Relaxed point defects in Ga3O3N (R-3m)

Each is one defect in a periodic cell, named by the atoms that it adds and removes. Nearby atoms may have rearranged, and its site needn't be the most stable one. Unless it was free, the lattice is the bulk crystal's, which may come from another functional.

N in place of one Ga atom (Ga35N13O36, charge -6), loosely relaxed in r2SCAN:
84
Lattice="5.841 -6.7446 -4.8519 -2.9205 8.4307 -4.8519 5.841 6.7446 4.8519" pbc="T T T"
N 3.005 1.741 -9.014
Ga 4.231 2.447 -7.751
O 2.936 4.088 -7.812
Ga 4.375 -2.482 -7.25
Ga 0.028 5.025 -7.247
N 2.923 1.686 -6.356
O 4.323 -1.051 -5.9
O 6.02 1.8 -5.914
O 1.253 4.258 -5.915
O 4.581 4.275 -5.927
Ga 5.771 0.019 -5.461
Ga 2.91 4.972 -5.486
Ga 5.838 3.336 -4.865
Ga 2.884 1.66 -4.501
Ga 5.814 -3.241 -4.367
Ga 0.072 6.658 -4.368
Ga 5.761 6.667 -4.425
O 7.436 -2.382 -3.739
O 2.91 -0.067 -3.659
O 1.399 2.55 -3.665
O 4.42 2.531 -3.666
O 5.824 4.883 -3.677
O 1.613 7.636 -3.741
O 4.234 7.619 -3.748
O 4.217 -2.427 -3.644
O 7.284 2.59 -3.636
O 0.011 4.868 -3.647
N 5.828 0.015 -3.477
N 2.921 5.036 -3.487
N 5.859 10.092 -3.452
N 8.76 5.088 -3.447
N 0.012 10.121 -3.45
O 6.778 7.278 -3.108
Ga 8.791 6.972 -2.988
O -0.849 7.244 -2.953
Ga 7.511 9.182 -2.979
Ga 4.347 -0.814 -2.465
Ga 7.303 -0.811 -2.497
Ga 5.85 1.695 -2.482
Ga 1.468 4.166 -2.466
Ga 4.365 4.19 -2.476
Ga 2.906 6.724 -2.496
Ga 8.718 -3.385 -2.435
Ga 7.281 4.315 -2.403
Ga 1.434 9.241 -2.428
Ga 4.464 9.192 -2.423
Ga 1.409 -0.822 -2.256
Ga -0.011 1.628 -2.259
N 8.737 -1.679 -1.461
O 1.619 0.938 -1.459
N 5.821 3.353 -1.459
N 2.933 8.413 -1.487
N 2.918 -1.68 -1.395
O 10.057 0.913 -1.441
N 0.005 3.367 -1.394
O 5.84 -1.611 -1.259
O 1.526 5.859 -1.251
O 4.475 0.816 -1.207
O 7.204 0.809 -1.217
O 2.937 3.485 -1.204
O 8.718 3.474 -1.199
O 4.317 5.865 -1.231
O 1.399 10.895 -1.213
O 4.451 10.868 -1.206
O 5.689 8.481 -1.053
O 7.267 5.728 -1.039
Ga 2.935 1.706 -0.493
Ga 8.733 1.718 -0.498
Ga 2.932 11.75 -0.498
Ga 5.848 6.747 -0.425
Ga 5.841 0.019 -0.044
Ga 2.962 5.113 -0.032
Ga 8.698 5.101 0.024
Ga 5.85 10.037 0.015
Ga 5.851 3.394 0.446
Ga 2.942 8.454 0.423
O 4.295 4.242 1.129
O 2.904 6.695 1.117
O 5.849 1.622 1.154
O 7.382 4.188 1.213
O 4.405 9.362 1.201
N 5.828 6.735 1.488
Ga 4.432 5.915 2.576
O 5.827 4.882 3.424

N in place of one Ga atom (Ga35N13O36, charge +1, atomic moments summing to 0.8 μB), loosely relaxed in r2SCAN:
84
Lattice="5.841 -6.7446 -4.8519 -2.9205 8.4307 -4.8519 5.841 6.7446 4.8519" pbc="T T T"
Ga 2.899 1.709 -9.674
O 2.91 3.264 -8.387
Ga 4.474 2.58 -7.32
N 2.923 1.515 -6.068
O 5.79 1.736 -6.072
O 1.406 4.147 -6.063
O 4.43 4.122 -6.06
O 4.294 -0.904 -6.048
O 2.937 6.766 -5.996
Ga 5.824 -0.017 -5.288
Ga 2.932 4.981 -5.248
N 2.93 1.406 -4.836
Ga 0.008 3.366 -4.826
Ga 5.83 3.35 -4.837
Ga 2.939 8.438 -4.84
Ga 5.844 -3.364 -4.378
Ga 5.84 6.748 -4.389
Ga -0.005 6.777 -4.385
O 2.914 0.357 -4.124
O 4.279 -2.462 -3.672
O 7.368 -2.503 -3.65
O 7.252 2.527 -3.686
O -0.036 5.035 -3.68
O 5.874 5.013 -3.677
O 1.522 7.641 -3.683
O 4.33 7.643 -3.668
O 2.93 10.06 -3.672
O 4.565 2.636 -3.639
O 1.269 2.656 -3.622
O -1.57 7.658 -3.573
O 7.4 7.655 -3.561
N 5.804 -0.04 -3.393
N 8.761 4.985 -3.423
N 2.923 5.073 -3.38
N 0.05 10.144 -3.435
N 5.792 10.149 -3.433
Ga 5.784 1.687 -2.46
Ga 7.286 4.156 -2.461
Ga 8.758 6.623 -2.484
Ga 7.208 9.323 -2.458
Ga 7.313 -0.844 -2.42
Ga 0.059 1.707 -2.443
Ga 1.466 4.188 -2.434
Ga 4.382 4.181 -2.45
Ga 2.926 6.734 -2.412
Ga 1.477 9.275 -2.435
Ga 4.365 9.276 -2.427
Ga 4.485 -0.932 -2.321
N 2.909 -1.643 -1.479
N 2.921 8.424 -1.456
N 8.771 -1.687 -1.429
N -0.015 3.368 -1.403
N 5.855 3.368 -1.436
O 4.453 0.775 -1.179
O 7.223 0.781 -1.194
O 8.756 3.402 -1.205
O 2.926 3.452 -1.168
O 7.38 5.847 -1.198
O 1.519 5.867 -1.159
O 4.33 5.875 -1.157
O 5.894 8.498 -1.205
O 1.383 10.898 -1.18
O 4.459 10.926 -1.184
O 1.388 0.786 -1.121
O 10.29 0.787 -1.139
O 2.911 13.544 -1.108
Ga 2.947 1.696 -0.473
Ga 8.733 1.659 -0.467
Ga 5.86 6.736 -0.428
Ga 2.907 11.744 -0.444
Ga 8.754 4.97 -0.077
Ga 2.928 5.052 -0.006
Ga 5.837 3.383 0.432
Ga 2.919 8.412 0.435
O 4.333 4.268 1.196
O 7.385 4.312 1.173
O 2.92 6.658 1.19
O 4.426 9.282 1.175
N 5.874 6.732 1.479
Ga 2.949 3.381 2.428
Ga 8.736 3.378 2.424
Ga 4.359 5.924 2.43
Ga 4.391 10.906 2.407
Ga 7.196 5.833 2.531

N in place of one Ga atom (Ga35N13O36, charge -1, atomic moments summing to 0.7 μB), loosely relaxed in r2SCAN:
84
Lattice="5.841 -6.7446 -4.8519 -2.9205 8.4307 -4.8519 5.841 6.7446 4.8519" pbc="T T T"
O 2.918 3.251 -8.442
Ga 4.463 2.575 -7.308
N 2.945 1.731 -6.234
O 4.279 -0.845 -6.068
O 5.833 1.756 -6.059
O 1.41 4.128 -6.061
O 4.45 4.175 -6.057
O 2.925 6.789 -6.018
Ga 5.805 0.007 -5.276
Ga 2.918 5.013 -5.27
N 2.726 1.556 -5.061
Ga 2.923 -1.699 -4.826
Ga 0.004 3.368 -4.825
Ga 5.837 3.366 -4.826
Ga 5.85 -3.389 -4.374
Ga -0.008 6.747 -4.37
Ga 5.834 6.75 -4.415
O 7.384 -2.512 -3.662
O 7.276 2.552 -3.672
O 5.885 5.033 -3.67
O 1.518 7.633 -3.664
O 4.323 7.633 -3.678
O 2.911 10.026 -3.668
O 4.333 -2.572 -3.639
O 2.953 -0.302 -3.601
O 1.245 2.696 -3.608
O 4.598 2.666 -3.627
O -0.045 5.022 -3.64
O -1.571 7.636 -3.585
O 7.385 7.634 -3.627
N 5.85 -0.029 -3.395
N 8.76 4.985 -3.433
N 2.922 5.079 -3.387
N 0.041 10.136 -3.432
N 5.781 10.133 -3.43
Ga 0.061 1.713 -2.454
Ga 5.782 1.695 -2.471
Ga 4.388 4.176 -2.456
Ga 8.737 6.631 -2.513
Ga 7.204 9.301 -2.504
Ga 4.36 -0.864 -2.434
Ga 1.513 -0.828 -2.447
Ga 7.299 -0.846 -2.423
Ga 1.453 4.198 -2.432
Ga 7.294 4.179 -2.424
Ga 2.93 6.731 -2.409
Ga 1.472 9.263 -2.43
Ga 4.359 9.268 -2.425
Ga 5.821 11.809 -2.413
N 2.91 -1.719 -1.385
N 8.774 -1.677 -1.449
N -0.018 3.372 -1.393
N 5.861 3.373 -1.419
N 2.921 8.417 -1.448
O 4.454 0.789 -1.173
O 7.233 0.794 -1.182
O 2.928 3.458 -1.169
O 8.76 3.454 -1.169
O 1.513 5.869 -1.16
O 4.341 5.879 -1.159
O 7.396 5.889 -1.214
O 5.867 8.503 -1.217
O 1.391 10.909 -1.185
O 4.449 10.893 -1.171
O 1.402 0.803 -1.137
O 10.287 0.802 -1.143
O 2.919 13.556 -1.143
Ga 2.949 1.698 -0.477
Ga 8.737 1.689 -0.464
Ga 2.922 11.776 -0.46
Ga 5.892 6.762 -0.419
Ga 0.009 0.003 -0.011
Ga 5.839 -0.015 -0.012
Ga 2.933 5.06 -0.007
Ga 5.839 3.36 0.449
Ga 2.924 8.414 0.444
O 7.34 4.206 1.205
O 4.323 4.254 1.191
O 2.93 6.657 1.183
O 4.414 9.293 1.19
N 5.852 6.742 1.472
Ga 2.943 3.384 2.422
Ga 4.394 5.914 2.426
Ga 4.384 10.926 2.438

N in place of one Ga atom (Ga35N13O36, charge -3, atomic moments summing to 0.7 μB), loosely relaxed in r2SCAN:
84
Lattice="5.841 -6.7446 -4.8519 -2.9205 8.4307 -4.8519 5.841 6.7446 4.8519" pbc="T T T"
Ga 4.411 2.541 -7.328
N 2.91 1.684 -6.539
O 1.389 4.166 -6.063
O 4.443 4.183 -6.054
O 4.305 -0.887 -6.048
O 5.829 1.758 -6.039
O 2.923 6.789 -6.019
Ga 5.765 0.022 -5.264
Ga 2.902 4.991 -5.282
N 2.796 1.538 -5.201
Ga 2.934 -1.725 -4.827
Ga 5.799 3.354 -4.812
Ga 2.909 8.408 -4.843
Ga 5.844 -3.365 -4.4
Ga 0.014 6.725 -4.379
Ga 5.819 6.739 -4.445
O 7.342 7.613 -3.753
O 5.834 -5.131 -3.723
O 7.37 -2.502 -3.672
O 7.276 2.555 -3.667
O 5.868 5.033 -3.675
O -1.525 7.604 -3.72
O 1.513 7.629 -3.66
O 4.308 7.614 -3.684
O 2.906 10.024 -3.658
O 4.329 -2.557 -3.639
O 2.872 -0.33 -3.563
O 1.164 2.624 -3.596
O 4.606 2.698 -3.559
O -0.061 5.002 -3.648
N 5.824 -0.016 -3.379
N 8.746 5.012 -3.422
N 2.863 5.051 -3.422
N 0.021 10.118 -3.409
N 5.791 10.112 -3.428
Ga 8.75 6.681 -2.507
Ga 7.248 9.291 -2.513
Ga 1.481 -0.895 -2.36
Ga 4.339 -0.853 -2.424
Ga 7.287 -0.848 -2.429
Ga -0.021 1.712 -2.375
Ga 5.787 1.714 -2.45
Ga 1.439 4.164 -2.444
Ga 4.371 4.218 -2.41
Ga 7.268 4.239 -2.394
Ga 10.202 4.198 -2.414
Ga 2.932 6.689 -2.38
Ga 4.391 9.217 -2.4
Ga 1.461 9.253 -2.413
Ga 5.827 11.785 -2.414
N 8.769 -1.678 -1.481
N 2.912 8.412 -1.45
N 2.931 -1.752 -1.381
N -0.043 3.388 -1.401
N 5.873 3.368 -1.395
O 4.44 0.777 -1.154
O 7.222 0.779 -1.17
O 10.254 0.79 -1.182
O 2.868 3.397 -1.172
O 8.761 3.426 -1.165
O 4.171 5.765 -1.228
O 1.44 5.863 -1.164
O 7.472 5.867 -1.177
O 5.896 8.58 -1.187
O 1.373 10.905 -1.172
O 4.417 10.904 -1.177
O 2.894 13.525 -1.179
O 1.398 0.788 -1.122
Ga 2.924 1.67 -0.451
Ga 8.727 1.673 -0.457
Ga 2.896 11.77 -0.443
Ga 2.912 5.053 -0.04
Ga 6.967 7.389 0.023
Ga 5.815 10.138 0.018
Ga 2.928 8.404 0.436
Ga 5.838 3.379 0.459
O 4.306 4.235 1.194
O 7.346 4.176 1.233
O 2.908 6.656 1.183
O 4.378 9.311 1.203
N 5.922 6.778 1.515
Ga 4.401 5.911 2.343
Ga 2.921 3.372 2.427
Ga 5.825 6.728 4.828

N in place of one Ga atom (Ga35N13O36, charge -5, atomic moments summing to 0.8 μB), loosely relaxed in r2SCAN:
84
Lattice="5.841 -6.7446 -4.8519 -2.9205 8.4307 -4.8519 5.841 6.7446 4.8519" pbc="T T T"
N 3.013 1.749 -8.882
O 2.929 4.068 -7.84
Ga 4.296 2.487 -7.646
Ga 4.375 -2.492 -7.252
Ga 0.021 5.031 -7.251
N 2.925 1.685 -6.391
O 5.982 1.809 -5.952
O 4.569 4.236 -5.961
O 4.298 -1.018 -5.925
O 1.268 4.223 -5.938
Ga 5.778 0.018 -5.46
Ga 2.912 4.979 -5.483
Ga 5.85 3.343 -4.872
Ga 2.891 1.663 -4.517
Ga 5.819 -3.239 -4.378
Ga 0.079 6.657 -4.38
Ga 5.769 6.678 -4.423
O 4.218 -2.424 -3.662
O 7.438 -2.386 -3.745
O 2.9 -0.047 -3.669
O 1.414 2.533 -3.674
O 4.415 2.529 -3.695
O 7.275 2.584 -3.655
O 0.015 4.864 -3.661
O 5.82 4.89 -3.688
O 1.612 7.637 -3.745
O 4.241 7.623 -3.747
N 5.83 0.013 -3.486
N 2.92 5.038 -3.495
N 0.027 10.131 -3.458
N 5.846 10.102 -3.452
N 8.758 5.069 -3.445
O 6.818 7.3 -3.131
O -0.876 7.249 -2.99
Ga 8.798 6.911 -2.892
Ga 7.462 9.222 -2.885
Ga 4.351 -0.816 -2.478
Ga 7.304 -0.815 -2.501
Ga 5.846 1.691 -2.493
Ga 1.47 4.17 -2.473
Ga 4.36 4.189 -2.486
Ga 2.908 6.725 -2.502
Ga 8.736 -3.376 -2.443
Ga 7.276 4.298 -2.408
Ga 4.449 9.202 -2.427
Ga 1.451 9.25 -2.441
Ga 1.406 -0.83 -2.274
Ga -0.017 1.63 -2.277
N 8.736 -1.681 -1.462
N 5.815 3.351 -1.472
N 2.93 8.412 -1.488
N 2.923 -1.683 -1.41
N 0.006 3.371 -1.409
O 5.84 -1.615 -1.267
O 1.532 0.887 -1.341
O 10.122 0.88 -1.344
O 1.527 5.862 -1.256
O 4.466 0.813 -1.22
O 7.208 0.808 -1.227
O 2.934 3.474 -1.213
O 8.717 3.466 -1.2
O 4.315 5.863 -1.232
O 1.407 10.905 -1.219
O 4.446 10.875 -1.204
O 7.278 5.745 -1.06
O 5.71 8.484 -1.072
Ga 2.929 1.699 -0.503
Ga 8.736 1.71 -0.5
Ga 2.932 11.764 -0.497
Ga 5.84 6.745 -0.426
Ga 5.843 0.015 -0.053
Ga 2.962 5.111 -0.034
Ga 8.692 5.097 0.02
Ga 5.845 10.035 0.012
Ga 5.847 3.388 0.433
Ga 2.94 8.45 0.418
O 5.852 1.62 1.145
O 4.305 4.25 1.134
O 2.915 6.697 1.129
O 7.365 4.202 1.214
O 4.411 9.34 1.207
N 5.826 6.735 1.484
Ga 4.425 5.916 2.566
O 5.828 4.956 3.514

Ga in place of one O atom (Ga37N12O35, charge +1), loosely relaxed in r2SCAN:
84
Lattice="5.841 -6.7446 -4.8519 -2.9205 8.4307 -4.8519 5.841 6.7446 4.8519" pbc="T T T"
O 3.048 3.143 -8.531
Ga 4.431 2.468 -7.27
Ga 1.501 2.588 -7.277
Ga 4.394 -2.523 -7.226
N 2.931 1.683 -6.304
O 1.38 4.222 -6.056
O 4.309 -0.903 -5.981
O 5.867 1.737 -6.029
O 4.457 4.164 -6.042
Ga 5.858 -0.027 -5.31
Ga 2.933 5.056 -5.318
Ga -0.007 3.389 -4.852
Ga 5.843 3.369 -4.862
Ga 2.956 8.41 -4.855
Ga 8.761 8.374 -4.839
Ga 6.296 -3.639 -4.564
Ga 2.926 1.758 -4.438
Ga 0.013 6.739 -4.383
Ga 5.855 6.737 -4.412
Ga 4.496 -2.657 -3.839
O 1.399 2.599 -3.75
O 7.556 -2.523 -3.701
O 7.234 2.541 -3.678
O 4.477 2.556 -3.68
O 0 4.99 -3.682
O 5.86 4.977 -3.678
O 1.551 7.615 -3.691
O 4.348 7.644 -3.679
O 7.351 7.63 -3.655
O 2.947 10.023 -3.684
O 2.811 0.075 -3.596
O -1.504 7.564 -3.648
N 5.789 -0.073 -3.407
N 2.958 5.065 -3.424
N 8.759 5.055 -3.356
N 0.036 10.099 -3.397
N 5.872 10.211 -3.405
Ga 1.502 4.217 -2.499
Ga 7.276 -0.907 -2.439
Ga 4.231 -0.632 -2.351
Ga 5.889 1.682 -2.447
Ga 4.402 4.206 -2.445
Ga 7.304 4.204 -2.427
Ga 2.924 6.736 -2.432
Ga 8.751 6.752 -2.419
Ga 4.397 9.244 -2.44
Ga 1.488 9.256 -2.43
Ga 0.061 11.796 -2.42
Ga 5.55 11.836 -2.334
N 0.097 3.334 -1.552
N 5.856 3.362 -1.46
N 2.938 8.418 -1.46
N 8.756 -1.694 -1.443
N 2.865 -1.648 -1.434
O 5.818 -1.616 -1.196
O 1.401 0.816 -1.153
O 4.466 0.833 -1.162
O 7.236 0.793 -1.203
O 10.291 0.813 -1.165
O 2.951 3.428 -1.196
O 1.541 5.849 -1.191
O 4.327 5.869 -1.193
O 7.301 5.907 -1.179
O 5.836 8.542 -1.209
O 1.408 10.908 -1.167
O 4.388 10.923 -1.15
O 2.896 13.56 -1.156
O 8.782 3.457 -1.136
Ga 8.761 1.68 -0.461
Ga 2.951 1.682 -0.43
Ga 5.794 6.798 -0.441
Ga 2.877 11.812 -0.386
Ga 2.98 5.076 -0.016
Ga 8.515 5.211 0.065
Ga 5.784 3.347 0.424
Ga 2.923 8.428 0.429
O 4.336 4.263 1.184
O 7.19 4.286 1.25
O 2.895 6.68 1.177
O 4.428 9.331 1.162
N 5.79 6.769 1.448
Ga 4.336 5.931 2.432
Ga 5.827 8.435 2.37
Ga 7.218 5.953 2.463

Ga in place of one O atom (Ga37N12O35, charge +3), loosely relaxed in r2SCAN:
84
Lattice="5.841 -6.7446 -4.8519 -2.9205 8.4307 -4.8519 5.841 6.7446 4.8519" pbc="T T T"
Ga 4.375 2.501 -7.219
N 2.879 1.709 -6.289
O 5.837 1.756 -6.057
O 4.266 -0.886 -5.999
O 1.349 4.204 -6.006
O 4.45 4.167 -6.049
Ga 5.84 -0.016 -5.312
Ga 2.922 5.043 -5.297
Ga 5.822 3.372 -4.859
Ga 2.977 8.383 -4.845
Ga 8.712 8.417 -4.827
Ga 4.76 -3.114 -4.367
Ga 2.886 1.734 -4.39
Ga -0.018 6.76 -4.394
Ga 5.834 6.755 -4.406
O 5.797 -5.027 -3.717
O 7.457 -2.477 -3.678
O 2.893 -0.044 -3.652
O 4.434 2.564 -3.67
O 7.219 2.576 -3.68
O 5.824 4.991 -3.693
O -1.552 7.646 -3.66
O 4.327 7.642 -3.656
O 1.501 7.661 -3.691
O 7.332 7.671 -3.654
O 2.882 10.039 -3.686
O 1.348 2.609 -3.609
O -0.039 5.005 -3.623
N -0.09 10.164 -3.464
N 5.84 -0.049 -3.429
N 2.918 5.062 -3.392
N 8.706 5.088 -3.385
N 5.832 10.18 -3.392
Ga 5.879 1.676 -2.474
Ga 4.394 4.241 -2.459
Ga 7.244 4.244 -2.452
Ga 7.309 -0.859 -2.432
Ga 4.398 -0.848 -2.425
Ga 1.431 4.279 -2.441
Ga 10.175 4.271 -2.435
Ga 2.913 6.752 -2.415
Ga 8.705 6.781 -2.439
Ga 1.452 9.271 -2.422
Ga 4.35 9.275 -2.411
Ga 7.258 9.301 -2.379
Ga 0.046 11.839 -2.387
Ga 5.68 11.806 -2.333
N 2.915 -1.658 -1.471
N 5.816 3.362 -1.464
N 8.772 -1.662 -1.434
N 2.908 8.43 -1.443
N -0.033 3.38 -1.303
O 5.847 -1.64 -1.19
O 4.568 0.728 -1.236
O 7.234 0.795 -1.198
O 10.28 0.825 -1.159
O 1.529 5.852 -1.184
O 4.307 5.865 -1.176
O 7.275 5.913 -1.204
O 5.801 8.546 -1.154
O 1.378 10.912 -1.201
O 1.414 0.932 -1.065
O 2.821 3.354 -1.08
O 8.797 3.471 -1.099
O 4.4 10.94 -1.145
Ga 3.188 1.523 -0.465
Ga 8.713 1.642 -0.444
Ga 5.782 6.793 -0.417
Ga 2.866 11.822 -0.423
Ga 2.968 5.136 0.025
Ga 8.568 5.203 -0.024
Ga 5.816 10.134 0.029
Ga 1.218 2.765 0.113
Ga 5.822 3.376 0.429
Ga 2.908 8.455 0.443
O 4.337 4.271 1.189
O 7.338 4.283 1.187
O 2.93 6.712 1.197
O 4.421 9.365 1.231
N 5.834 6.78 1.48
Ga 4.375 5.92 2.441
Ga 7.27 5.927 2.437
Ga 5.758 8.457 2.423
O 5.85 5.156 3.692

Ga in place of one O atom (Ga37N12O35, charge +5), loosely relaxed in r2SCAN:
84
Lattice="5.841 -6.7446 -4.8519 -2.9205 8.4307 -4.8519 5.841 6.7446 4.8519" pbc="T T T"
Ga 4.352 -2.46 -7.286
Ga 1.447 2.546 -7.195
Ga 4.417 2.499 -7.21
Ga 5.909 5.112 -7.2
N 2.911 1.709 -6.289
O 4.249 -0.937 -5.965
O 5.831 1.745 -6.036
O 1.35 4.201 -6.006
O 4.46 4.181 -6.045
O 2.908 6.798 -6.019
Ga 5.821 -0.046 -5.3
Ga 2.931 5.047 -5.298
Ga 5.812 3.375 -4.859
Ga 4.596 -4.086 -4.818
Ga -0.01 3.401 -4.82
Ga -2.895 8.375 -4.836
Ga 2.924 8.365 -4.81
Ga 2.908 1.732 -4.393
Ga 0.005 6.748 -4.386
Ga 5.858 6.791 -4.387
O 5.931 -5.022 -3.76
O 2.89 -0.058 -3.665
O 4.425 2.584 -3.657
O 7.201 2.586 -3.66
O 5.818 5.018 -3.695
O -1.516 7.628 -3.654
O 1.504 7.664 -3.668
O 7.373 7.71 -3.651
O 2.985 10.057 -3.658
O 7.513 -2.401 -3.614
O 1.368 2.613 -3.627
O -0.024 4.996 -3.611
O 4.377 7.75 -3.645
N 5.789 -0.071 -3.424
N 2.933 5.09 -3.392
N 8.717 5.082 -3.381
N -0.058 10.175 -3.438
Ga 5.814 1.699 -2.499
Ga 4.4 4.268 -2.453
Ga 7.206 4.282 -2.501
Ga 7.272 -0.875 -2.422
Ga 4.367 -0.757 -2.361
Ga 1.465 4.278 -2.449
Ga 2.882 6.756 -2.389
Ga 8.729 6.786 -2.442
Ga 1.437 9.282 -2.402
Ga 4.286 9.259 -2.338
Ga 5.669 11.824 -2.306
N 2.933 -1.662 -1.474
N 5.831 3.382 -1.457
N 8.783 -1.615 -1.407
N 2.864 8.418 -1.404
N -0.021 3.337 -1.309
O 4.523 0.768 -1.197
O 7.089 0.752 -1.247
O 1.516 5.828 -1.172
O 4.299 5.888 -1.18
O 7.252 5.944 -1.237
O 5.791 8.584 -1.221
O 1.384 10.915 -1.185
O 4.407 10.919 -1.193
O 1.408 0.838 -1.138
O 10.228 0.957 -1.053
O 2.788 3.366 -1.059
O 8.87 3.444 -0.985
Ga 8.435 1.551 -0.459
Ga 3.089 1.513 -0.45
Ga 5.765 6.813 -0.435
Ga 2.864 11.822 -0.424
Ga 8.525 5.233 -0.073
Ga 2.993 5.185 0.042
Ga 1.238 2.963 0.162
Ga 5.823 3.398 0.437
Ga 2.893 8.467 0.482
O 4.351 4.288 1.203
O 7.378 4.3 1.181
O 2.919 6.735 1.229
O 4.442 9.377 1.227
N 9.032 1.951 1.326
N 5.814 6.783 1.466
Ga 4.374 5.911 2.426
Ga 7.276 5.938 2.426
Ga 5.834 8.454 2.374
O 5.854 5.151 3.678

Ga in place of one O atom (Ga37N12O35, charge -1), loosely relaxed in r2SCAN:
84
Lattice="5.841 -6.7446 -4.8519 -2.9205 8.4307 -4.8519 5.841 6.7446 4.8519" pbc="T T T"
O 3.036 3.161 -8.529
Ga 2.924 0.009 -7.259
Ga 4.41 2.487 -7.26
Ga 1.501 2.594 -7.268
Ga 4.397 -2.516 -7.216
N 2.917 1.695 -6.281
O 4.4 -0.788 -6.185
O 5.865 1.752 -6.017
O 4.453 4.17 -6.031
O 1.378 4.162 -5.948
O 2.964 6.848 -5.912
Ga 5.857 -0.033 -5.292
Ga 2.922 5.057 -5.297
Ga 5.837 3.367 -4.856
Ga 0.004 3.353 -4.821
Ga 2.974 8.436 -4.808
Ga 6.182 -3.575 -4.583
Ga 2.932 1.698 -4.408
Ga 5.855 6.743 -4.401
Ga -0.025 6.753 -4.28
Ga 4.494 -2.617 -3.676
O 7.553 -2.529 -3.705
O 7.215 2.535 -3.702
O 1.418 2.56 -3.721
O 4.473 2.556 -3.672
O 0.014 4.979 -3.665
O 5.854 4.976 -3.672
O 2.949 10.028 -3.654
O -1.541 7.616 -3.613
O 1.547 7.614 -3.628
O 7.347 7.63 -3.647
O 4.369 7.65 -3.625
O 2.845 0.053 -3.538
N 5.814 -0.065 -3.389
N 2.967 5.062 -3.399
N 8.758 5.067 -3.389
N 0.038 10.093 -3.387
N 5.884 10.212 -3.387
Ga 1.51 4.206 -2.491
Ga 7.269 -0.91 -2.418
Ga 5.869 1.657 -2.429
Ga 4.406 4.192 -2.427
Ga 7.322 4.171 -2.447
Ga 2.942 6.74 -2.409
Ga 1.483 9.253 -2.403
Ga 4.415 9.28 -2.412
Ga 0.049 11.794 -2.427
Ga 4.252 -0.795 -2.24
Ga 5.669 11.901 -2.238
N 0.106 3.331 -1.58
N 8.753 -1.699 -1.436
O 8.721 3.316 -1.384
N 5.852 3.351 -1.449
N 2.948 8.428 -1.438
N 2.751 -1.592 -1.258
O 7.245 0.792 -1.165
O 10.302 0.8 -1.158
O 2.963 3.421 -1.185
O 1.565 5.854 -1.17
O 4.344 5.861 -1.174
O 7.344 5.869 -1.162
O 5.843 8.514 -1.193
O 1.408 10.915 -1.168
O 2.856 13.566 -1.15
O 1.384 0.843 -1.148
O 4.475 0.806 -1.134
O 4.417 10.913 -1.14
Ga 2.944 1.667 -0.426
Ga 8.786 1.705 -0.448
Ga 5.839 6.768 -0.43
Ga 2.901 11.818 -0.405
Ga 2.979 5.071 -0.003
Ga 8.638 5.087 0.015
Ga 2.928 15.128 0.017
Ga 5.818 3.359 0.447
Ga 2.926 8.428 0.448
O 4.338 4.258 1.191
O 2.915 6.68 1.194
O 4.445 9.309 1.153
O 7.193 4.259 1.315
N 5.803 6.757 1.455
Ga 4.351 5.92 2.447
Ga 7.254 5.946 2.449
Ga 5.847 8.422 2.383

Ga in place of one O atom (Ga37N12O35, charge +2, atomic moments summing to 0.8 μB), loosely relaxed in r2SCAN:
84
Lattice="5.841 -6.7446 -4.8519 -2.9205 8.4307 -4.8519 5.841 6.7446 4.8519" pbc="T T T"
O 3.01 3.189 -8.515
Ga 4.431 2.473 -7.256
Ga 1.482 2.576 -7.247
N 2.934 1.67 -6.302
O 5.863 1.735 -6.021
O 1.381 4.207 -6.039
O 4.457 4.157 -6.044
O 4.304 -0.964 -5.898
Ga 5.867 -0.021 -5.284
Ga 2.937 5.057 -5.315
Ga 5.84 3.365 -4.857
Ga -0.012 3.395 -4.844
Ga 2.952 8.41 -4.846
Ga 8.743 8.39 -4.834
Ga 6.394 -3.677 -4.56
Ga 2.936 1.77 -4.426
Ga 0.022 6.743 -4.395
Ga 5.843 6.736 -4.409
Ga 4.338 -2.73 -4.319
O 7.503 -2.507 -3.677
O 1.391 2.594 -3.722
O 4.473 2.566 -3.668
O 7.244 2.556 -3.663
O -0.008 4.997 -3.667
O 5.86 4.977 -3.684
O -1.509 7.578 -3.657
O 1.541 7.622 -3.685
O 4.346 7.649 -3.675
O 7.352 7.64 -3.664
O 2.937 10.03 -3.674
O 2.843 0.06 -3.601
N 5.82 -0.05 -3.393
N 2.959 5.067 -3.42
N 0.018 10.108 -3.401
N 5.872 10.191 -3.396
N 8.76 5.056 -3.35
Ga 1.511 4.218 -2.492
Ga 7.282 4.213 -2.459
Ga 8.731 6.769 -2.462
Ga 7.292 -0.883 -2.414
Ga 4.325 -0.735 -2.372
Ga 5.874 1.678 -2.439
Ga -1.441 4.234 -2.412
Ga 4.405 4.216 -2.428
Ga 2.91 6.74 -2.427
Ga 1.484 9.262 -2.424
Ga 4.385 9.254 -2.434
Ga 0.061 11.795 -2.403
Ga 1.404 -0.792 -2.331
Ga 5.648 11.813 -2.335
N 2.912 -1.67 -1.463
N 0.09 3.337 -1.523
N 5.875 3.367 -1.452
N 2.931 8.42 -1.452
N 8.766 -1.694 -1.44
O 7.222 5.959 -1.261
O 5.837 -1.616 -1.188
O 4.481 0.804 -1.174
O 7.241 0.793 -1.192
O 10.297 0.808 -1.169
O 2.949 3.422 -1.184
O 1.533 5.841 -1.181
O 4.305 5.869 -1.19
O 5.819 8.556 -1.188
O 1.409 10.902 -1.164
O 4.407 10.932 -1.153
O 2.913 13.555 -1.15
O 1.41 0.808 -1.141
O 8.865 3.472 -1.032
Ga 8.749 1.629 -0.444
Ga 2.994 1.657 -0.435
Ga 5.735 6.827 -0.435
Ga 2.89 11.803 -0.398
Ga 2.968 5.084 -0.004
Ga 8.344 5.365 0.046
Ga 5.795 3.349 0.434
Ga 2.918 8.431 0.434
O 4.325 4.255 1.182
O 7.241 4.289 1.226
O 2.914 6.68 1.181
O 4.428 9.333 1.181
N 5.817 6.751 1.453
Ga 4.352 5.915 2.429
Ga 5.816 8.428 2.366
